Relaxed point defects in Al3SbTe3 (Pmn21)

Each is one defect in a periodic cell, named by the atoms that it adds and removes. Nearby atoms may have rearranged, and its site needn't be the most stable one. Unless it was free, the lattice is the bulk crystal's, which may come from another functional.

Sb in place of one Te atom (Al60Sb21Te59, charge -1), relaxed in r2SCAN+rVV10:
140
Lattice="-16.8847 0 0 -8.4423 -7.3197 13.9656 -8.4423 14.6395 6.9828" pbc="T T T"
Te -16.879 -1.203 2.474
Te -8.44 -1.214 2.477
Te -19.1 2.388 2.636
Te -14.675 2.405 2.619
Te -10.664 2.38 2.631
Te -6.226 2.378 2.631
Sb -12.662 -0.96 2.692
Sb -4.218 -0.973 2.688
Al -19.037 4.918 3.443
Al -6.274 4.9 3.448
Al -10.639 4.903 3.467
Al -16.869 1.275 3.58
Al -8.447 1.261 3.564
Al -14.713 4.909 3.572
Te -21.096 1.219 5.975
Te -12.672 1.205 5.981
Te -21.098 8.532 5.979
Te -12.638 8.521 5.985
Te -18.878 -2.386 6.119
Te -14.87 -2.383 6.121
Te -10.436 -2.387 6.117
Te -6.428 -2.385 6.114
Te -18.888 4.948 6.12
Te -10.44 4.945 6.128
Te -6.457 4.939 6.12
Te -14.872 12.246 6.123
Te -23.316 12.257 6.115
Te -18.89 12.276 6.119
Te -10.429 12.269 6.119
Sb -16.862 0.944 6.191
Sb -8.445 0.962 6.178
Sb -15.03 5.025 6.181
Sb -16.887 8.275 6.181
Sb -8.443 8.291 6.182
Al -18.895 2.418 6.927
Al -10.5 2.423 6.917
Al -6.4 2.417 6.931
Al -14.854 2.523 6.903
Al -23.278 9.738 6.936
Al -14.818 9.713 6.924
Al -10.493 9.744 6.938
Al -18.914 9.751 6.932
Al -21.096 -1.256 7.046
Al -12.651 -1.245 7.048
Al -21.111 6.045 7.046
Al -12.75 5.986 7.024
Al -21.106 13.389 7.057
Al -12.655 13.372 7.053
Te -16.886 -1.213 9.465
Te -8.444 -1.215 9.457
Te -16.882 6.103 9.471
Te -8.439 6.103 9.466
Te -19.103 -4.949 9.61
Te -14.667 -4.944 9.611
Te -10.66 -4.948 9.608
Te -6.223 -4.943 9.606
Te -23.113 2.377 9.605
Te -19.104 2.383 9.607
Te -14.672 2.362 9.605
Te -10.666 2.383 9.601
Te -23.106 9.703 9.61
Te -19.095 9.7 9.609
Te -14.663 9.691 9.606
Te -10.659 9.701 9.615
Sb -21.102 -0.974 9.663
Sb -12.66 -0.971 9.669
Sb -21.103 6.347 9.667
Sb -12.648 6.352 9.655
Al -23.149 -2.422 10.428
Al -19.058 -2.428 10.429
Al -14.706 -2.421 10.43
Al -10.619 -2.427 10.43
Al -23.146 4.896 10.431
Al -19.052 4.9 10.433
Al -14.681 4.881 10.409
Al -10.627 4.9 10.43
Al -23.15 12.224 10.429
Al -19.06 12.218 10.429
Al -14.705 12.209 10.422
Al -10.604 12.221 10.429
Al -16.879 1.271 10.545
Al -8.452 1.267 10.535
Al -25.324 8.578 10.543
Al -16.88 8.569 10.545
Te -12.659 8.522 12.946
Te -21.105 -6.099 12.955
Te -12.657 -6.108 12.962
Te -21.104 1.21 12.952
Te -12.661 1.208 12.954
Te -21.099 8.52 12.955
Te -23.319 -2.381 13.094
Te -18.881 -2.384 13.097
Te -14.88 -2.381 13.105
Te -10.444 -2.382 13.1
Te -27.324 4.93 13.107
Te -23.318 4.93 13.106
Te -18.884 4.931 13.11
Te -14.878 4.931 13.092
Sb -16.881 -6.351 13.164
Sb -8.438 -6.349 13.159
Sb -25.329 0.965 13.151
Sb -16.892 0.962 13.162
Sb -25.323 8.283 13.161
Sb -16.877 8.281 13.163
Al -23.285 -4.895 13.936
Al -18.928 -4.899 13.929
Al -14.836 -4.899 13.927
Al -10.479 -4.898 13.935
Al -27.371 2.414 13.928
Al -23.281 2.409 13.926
Al -18.932 2.413 13.933
Al -14.844 2.417 13.914
Al -27.372 9.735 13.918
Al -23.276 9.738 13.919
Al -18.921 9.737 13.918
Al -14.832 9.735 13.918
Al -21.1 -1.267 14.044
Al -12.661 -1.261 14.043
Al -21.101 6.048 14.042
Al -12.664 6.046 14.028
Te -25.32 -1.213 16.409
Te -16.896 -1.219 16.446
Te -25.321 6.102 16.449
Te -16.881 6.105 16.442
Sb -21.122 -0.982 16.645
Te -27.545 2.38 16.601
Te -23.111 2.367 16.597
Te -19.12 2.372 16.606
Te -14.677 2.376 16.588
Sb -29.549 6.349 16.645
Sb -12.667 -0.973 16.659
Sb -21.105 6.345 16.658
Al -27.504 4.898 17.414
Al -23.146 4.884 17.417
Al -19.056 4.892 17.415
Al -14.704 4.893 17.407
Al -25.332 1.228 17.525
Al -16.893 1.252 17.529
Al -25.325 8.575 17.531
Al -16.883 8.578 17.528
